Cs2SF4Cl2 (I4/m)

Cs2SF4Cl2 was modelled from Cs2SeF4Cl2 (I4/m; itself a constructed crystal) by replacing Se by S.

Structure relaxed by r2SCAN in our DFT code. Also run on that structure: the hybrid HSE06 (our DFT code) and Hartree-Fock+SOC (our DFT code). Relaxed separately: PBEsol (our DFT code).

Computing times, on virtual CPUs of a shared AMD EPYC server
Method | k-points | One run
r2SCAN (our DFT code) | 5×5×5 | 36 s on 1 CPU
PBEsol (our DFT code) | 5×5×5 | 26 s on 1 CPU
TPSS (VASP) | 5×5×5 | not given
HSE06 (our DFT code) | 3×3×3 | 38 s on 1 CPU
Hartree-Fock+SOC (our DFT code) | 3×3×3 | 9 min on 2 CPUs
One run is the wall time to compute the 9-atom cell from scratch, at fixed geometry with those k-points, plus any analysis of its bands, orbitals and charges, which differs between methods.

The formation energy's elemental references include the S8 molecule. Hartree-Fock is exact exchange with no correlation, and so no screening. Hartree-Fock typically makes a semiconductor's gap 5.9 eV too wide.

Tetragonal, I4/m (No. 87), with a = 7.204 Å, c = 9.696 Å
F 8h (0.251, 0.029, 0)
Cl 4e (0, 0, 0.249)
S 2a (0, 0, 0)
Cs 4d (0, 1/2, 1/4)

Cs has 4 Cl at 3.60 and 4 F at 3.02 Å; S has 2 Cl at 2.42 and 4 F at 1.82 Å.

Band gap (eV): r2SCAN gives 2.35, HSE06 gives 3.06, PBEsol gives 2.29, Hartree-Fock+SOC gives 8.86
Formation energy (eV/atom): r2SCAN gives −1.887, PBEsol gives −1.827
Volume per atom (Å³): r2SCAN gives 27.95, PBEsol gives 27.36
Mean static permittivity: PBEsol gives 11.8
Harmonic-mean hole mass (m_e): r2SCAN gives 3.70, PBEsol gives 3.54
Long-wavelength refractive index: r2SCAN gives 1.56, PBEsol gives 1.59
Highest TO phonon at Γ (cm⁻¹): r2SCAN gives 488, PBEsol gives 485

In r2SCAN the gap is direct; the valence edge is mainly Cl p, F p and S s; the conduction edge is mainly S p and Cl p. Local-orbital optB88-vdW in the program SIESTA has no result, as its relaxation didn't settle in 14 steps. The machine-learned potential PET-MAD-S 1.6 has no result, as it relaxes the crystal to another structure.

At 0 K, r2SCAN finds a vibration that is very soft or unstable.